Relaxed surfaces of Lu2Mo4Ga3C3 (Cmcm)

Miller indices refer to the conventional cell with roughly a = 9.4 Å, b = 5.4 Å, c = 13.3 Å. A slab's termination, or an adsorbate's site, needn't be the most stable one. Unless it was free, the lattice is the bulk crystal's, which may come from another functional.

A (001) slab (6 C, 6 Ga, 4 Lu and 8 Mo atoms), relaxed in r2SCAN with the first 10 atoms held:
24
Lattice="5.432 0 0 2.716 4.7443 0 0 0 26.8699" pbc="T T F"
C 0 0 10.978
C 2.716 1.61 10.978
C 5.432 3.135 10.978
Mo 0.928 1.53 12.029
Mo 3.644 3.214 12.029
Lu 3.591 0 12.534
Ga 1.028 0 14.335
Ga 4.955 2.265 14.335
Ga 2.239 2.48 14.335
Lu 3.591 0 16.136
Ga 4.439 0 7.605
Ga 5.86 2.328 7.643
Ga 3.144 2.416 7.643
Lu 1.809 0 9.304
Mo 4.48 1.523 9.942
Mo 7.196 3.221 9.942
Mo 0.94 1.533 16.649
Mo 3.656 3.212 16.649
C 0.012 0 17.707
C 2.728 1.604 17.725
C 5.444 3.14 17.725
Mo 4.49 1.503 18.702
Mo 7.206 3.242 18.702
Lu 1.861 0 19.277

A (310) slab (24 C, 24 Ga, 16 Lu and 32 Mo atoms), relaxed in r2SCAN:
96
Lattice="9.4286 0 0 0 13.4308 0 0 0 27.8722" pbc="T T F"
Ga 3.769 10.073 7.831
Ga 8.873 10.073 7.931
Ga 6.353 10.073 8.479
Lu 1.604 8.252 8.911
Lu 1.604 11.894 8.911
Mo 4.713 7.953 9.217
Mo 4.713 12.193 9.217
Mo 7.878 7.859 9.284
Mo 7.878 12.288 9.284
C 3.163 6.747 9.735
C 3.163 13.399 9.735
C 6.247 0.024 9.765
C 0.044 0.055 9.77
C 0.044 6.66 9.77
C 6.247 6.691 9.765
Ga 8.468 10.073 10.536
Ga 4.091 10.073 10.56
Mo 1.622 0.983 10.658
Mo 1.622 5.732 10.658
Mo 4.696 1.016 10.786
Lu 7.843 1.48 10.787
Lu 7.843 5.235 10.787
Mo 4.696 5.699 10.786
Ga 3.175 3.358 10.875
Mo 9.401 7.804 11.634
Ga 1.546 10.073 11.631
Mo 9.401 12.342 11.634
Mo 3.182 7.802 11.713
Mo 3.182 12.344 11.713
Ga 0.695 3.358 11.755
Ga 5.656 3.358 11.819
Lu 6.331 8.266 11.774
Lu 6.331 11.88 11.774
C 1.589 0.033 12.499
C 1.589 6.682 12.499
C 4.717 0.035 12.579
C 7.909 0.004 12.614
C 4.717 6.68 12.579
C 7.909 6.711 12.614
Ga 3.843 10.073 13.209
Ga 8.772 10.073 13.243
Mo 6.31 1.065 13.435
Mo 6.31 5.65 13.435
Mo 0.075 1.064 13.511
Lu 3.139 1.539 13.536
Ga 7.939 3.358 13.467
Lu 3.139 5.177 13.536
Mo 0.075 5.651 13.511
Lu 1.636 8.254 14.336
Lu 1.636 11.892 14.336
Mo 4.7 7.779 14.361
Mo 7.893 7.781 14.437
Ga 6.265 10.073 14.405
Mo 4.7 12.367 14.361
Mo 7.893 12.366 14.437
Ga 5.431 3.358 14.629
Ga 0.932 3.358 14.663
C 6.294 6.719 15.258
C 0.058 6.751 15.293
C 0.058 13.395 15.293
C 6.294 13.427 15.258
C 3.186 6.748 15.373
C 3.186 13.398 15.373
Lu 7.873 1.551 16.098
Lu 7.873 5.165 16.098
Ga 4.079 10.073 16.117
Ga 8.547 10.073 16.053
Mo 1.593 1.087 16.16
Mo 4.802 1.088 16.238
Ga 3.228 3.358 16.241
Mo 1.593 5.629 16.16
Mo 4.802 5.627 16.238
Ga 1.6 10.073 16.998
Mo 0.078 7.732 17.086
Lu 6.36 8.196 17.085
Lu 6.36 11.951 17.085
Mo 0.078 12.415 17.086
Mo 3.153 7.699 17.214
Mo 3.153 12.447 17.214
Ga 0.684 3.358 17.312
Ga 5.735 3.358 17.336
C 1.611 0.031 18.137
C 1.611 6.684 18.137
C 7.957 6.739 18.107
C 4.73 6.771 18.102
C 4.73 13.375 18.102
C 7.957 13.407 18.107
Mo 6.325 1.143 18.588
Mo 6.325 5.572 18.588
Mo 0.062 1.238 18.655
Mo 0.062 5.478 18.655
Lu 3.171 1.537 18.961
Lu 3.171 5.178 18.961
Ga 7.85 3.358 19.394
Ga 5.33 3.358 19.941
Ga 1.005 3.358 20.041

A (010) slab (24 C, 24 Ga, 16 Lu and 32 Mo atoms), relaxed in r2SCAN:
96
Lattice="9.4887 0 0 0 13.4308 0 0 0 27.8658" pbc="T T F"
Ga 2.702 10.073 7.904
Ga 6.787 10.073 7.904
Ga 0 10.073 8.187
Lu 4.744 8.204 9.018
Lu 4.744 11.942 9.018
Mo 1.5 7.998 9.179
Mo 7.989 7.998 9.179
Mo 1.5 12.148 9.179
Mo 7.989 12.148 9.179
C 0 6.745 9.752
C 3.026 6.754 9.83
C 6.463 6.754 9.83
C 0 13.401 9.752
C 3.026 13.392 9.83
C 6.463 13.392 9.83
Ga 2.243 10.073 10.547
Ga 7.246 10.073 10.547
Lu 4.744 1.423 10.69
Lu 4.744 5.292 10.69
Mo 1.494 0.999 10.791
Mo 7.995 0.999 10.791
Mo 1.494 5.716 10.791
Mo 7.995 5.716 10.791
Ga 0 3.358 10.939
Ga 4.744 10.073 11.627
Ga 2.572 3.358 11.697
Ga 6.916 3.358 11.697
Mo 3.193 7.798 11.697
Mo 6.295 7.798 11.697
Mo 3.193 12.348 11.697
Mo 6.295 12.348 11.697
Lu 0 8.268 11.776
Lu 0 11.878 11.776
C 1.596 0.041 12.574
C 7.893 0.041 12.574
C 1.596 6.674 12.574
C 4.744 6.728 12.57
C 7.893 6.674 12.574
C 4.744 13.418 12.57
Ga 2.481 10.073 13.214
Ga 7.007 10.073 13.214
Ga 4.744 3.358 13.424
Mo 3.21 1.047 13.516
Mo 6.279 1.047 13.516
Lu 0 1.554 13.466
Lu 0 5.161 13.466
Mo 3.21 5.668 13.516
Mo 6.279 5.668 13.516
Mo 1.535 7.763 14.35
Mo 7.954 7.763 14.35
Mo 1.535 12.384 14.35
Mo 7.954 12.384 14.35
Lu 4.744 8.27 14.399
Ga 0 10.073 14.442
Lu 4.744 11.876 14.399
Ga 2.263 3.358 14.652
Ga 7.226 3.358 14.652
C 0 0.013 15.296
C 0 6.703 15.296
C 3.148 6.757 15.292
C 6.34 6.757 15.292
C 3.148 13.389 15.292
C 6.34 13.389 15.292
Lu 4.744 1.553 16.09
Lu 4.744 5.162 16.09
Mo 1.551 1.083 16.169
Mo 7.938 1.083 16.169
Ga 0 3.358 16.239
Mo 1.551 5.632 16.169
Mo 7.938 5.632 16.169
Ga 2.172 10.073 16.169
Ga 7.317 10.073 16.169
Ga 4.744 10.073 16.927
Mo 3.251 7.715 17.075
Mo 6.238 7.715 17.075
Mo 3.251 12.432 17.075
Mo 6.238 12.432 17.075
Lu 0 8.138 17.175
Lu 0 12.008 17.175
Ga 2.502 3.358 17.319
Ga 6.987 3.358 17.319
C 1.718 0.039 18.036
C 7.77 0.039 18.036
C 1.718 6.676 18.036
C 7.77 6.676 18.036
C 4.744 0.03 18.114
C 4.744 6.686 18.114
Mo 3.245 1.283 18.687
Mo 6.244 1.283 18.687
Mo 3.245 5.433 18.687
Mo 6.244 5.433 18.687
Lu 0 1.489 18.848
Lu 0 5.227 18.848
Ga 4.744 3.358 19.679
Ga 2.042 3.358 19.962
Ga 7.446 3.358 19.962

A (311) slab (24 C, 24 Ga, 16 Lu and 32 Mo atoms), relaxed in r2SCAN with the first 43 atoms held:
96
Lattice="9.4286 0 0 4.6942 13.7061 0 0 0 27.3348" pbc="T T F"
C 6.272 13.166 11.493
C 9.429 13.161 11.517
C 12.586 13.156 11.541
Ga 5.623 2.848 11.68
Ga 10.156 2.852 11.661
Mo 9.397 7.254 12.141
Mo 3.163 7.236 12.227
Lu 6.326 7.746 12.259
Ga 10.98 9.528 12.53
Mo 6.306 0.314 12.565
Mo 9.501 0.296 12.651
Lu 3.143 0.796 12.735
C 11.006 6.04 12.832
C 4.734 6.035 12.856
C 7.891 6.031 12.88
Lu 6.326 11.275 12.977
Mo 9.397 11.774 13.061
Mo 12.591 11.757 13.147
Ga 7.917 2.543 13.182
Lu 3.143 4.325 13.453
Mo 6.306 4.835 13.485
Mo 9.501 4.817 13.571
Ga 3.846 9.223 14.032
Ga 8.742 9.219 14.051
C 4.734 12.616 14.195
C 7.891 12.611 14.219
C 11.006 12.621 14.171
Ga 5.462 2.307 14.339
Ga 0.928 2.303 14.358
Mo 4.703 6.708 14.819
Mo 7.897 6.691 14.906
Lu 11.06 7.201 14.937
Ga 6.286 8.983 15.208
Mo 6.306 13.475 15.243
Mo 9.501 13.458 15.33
Lu 7.878 0.251 15.413
C 6.312 5.495 15.51
C 9.469 5.49 15.534
C 3.197 5.485 15.558
Lu 11.06 10.73 15.655
Mo 4.703 11.229 15.739
Mo 7.897 11.212 15.826
Ga 3.223 1.997 15.861
Lu 6.294 12.241 7.743
Mo 9.298 12.624 8.032
Mo 12.709 12.686 8.177
Ga 3.812 10.156 8.552
Ga 8.712 10.163 8.612
C 10.952 13.64 8.727
C 0.102 0.108 8.803
C 7.822 13.686 8.759
Lu 11.025 8.243 9.581
Mo 4.673 7.821 9.737
Mo 7.907 7.747 9.786
Ga 6.267 10.013 9.849
Mo 1.628 0.8 9.902
Mo 4.707 0.783 9.991
C 6.247 6.535 10.05
Lu 7.824 1.251 10.081
C 9.47 6.492 10.081
C 3.123 6.568 10.101
Lu 11.016 11.755 10.374
Mo 4.657 12.26 10.383
Mo 7.843 12.24 10.47
Ga 3.186 3.057 10.552
Lu 7.825 4.91 10.821
Mo 11.025 5.407 10.817
Mo 4.698 5.362 10.907
Ga 8.57 9.782 11.348
Ga 4.025 9.783 11.394
Lu 7.871 3.79 16.028
Mo 1.606 4.248 16.15
Mo 4.823 4.245 16.239
Ga 3.949 8.662 16.705
Ga 8.668 8.706 16.736
Ga 0.681 1.763 16.883
Ga 5.725 1.77 16.918
C 6.321 12.01 16.921
C 9.428 11.996 16.917
C 12.632 12.03 16.964
Mo 9.508 6.136 17.487
Mo 3.147 6.071 17.568
Lu 6.364 6.637 17.584
Ga 11.038 8.263 17.638
Mo 10.999 13.02 17.689
Mo 4.788 13.091 17.749
Lu 7.844 13.345 18.083
C 11.04 4.878 18.27
C 4.756 5.004 18.307
C 7.936 4.971 18.317
Mo 9.483 3.607 18.584
Mo 6.327 3.738 18.554
Lu 3.182 3.242 18.796
Ga 7.845 1.36 18.884
Ga 5.312 1.246 19.441
Ga 0.983 1.245 19.521
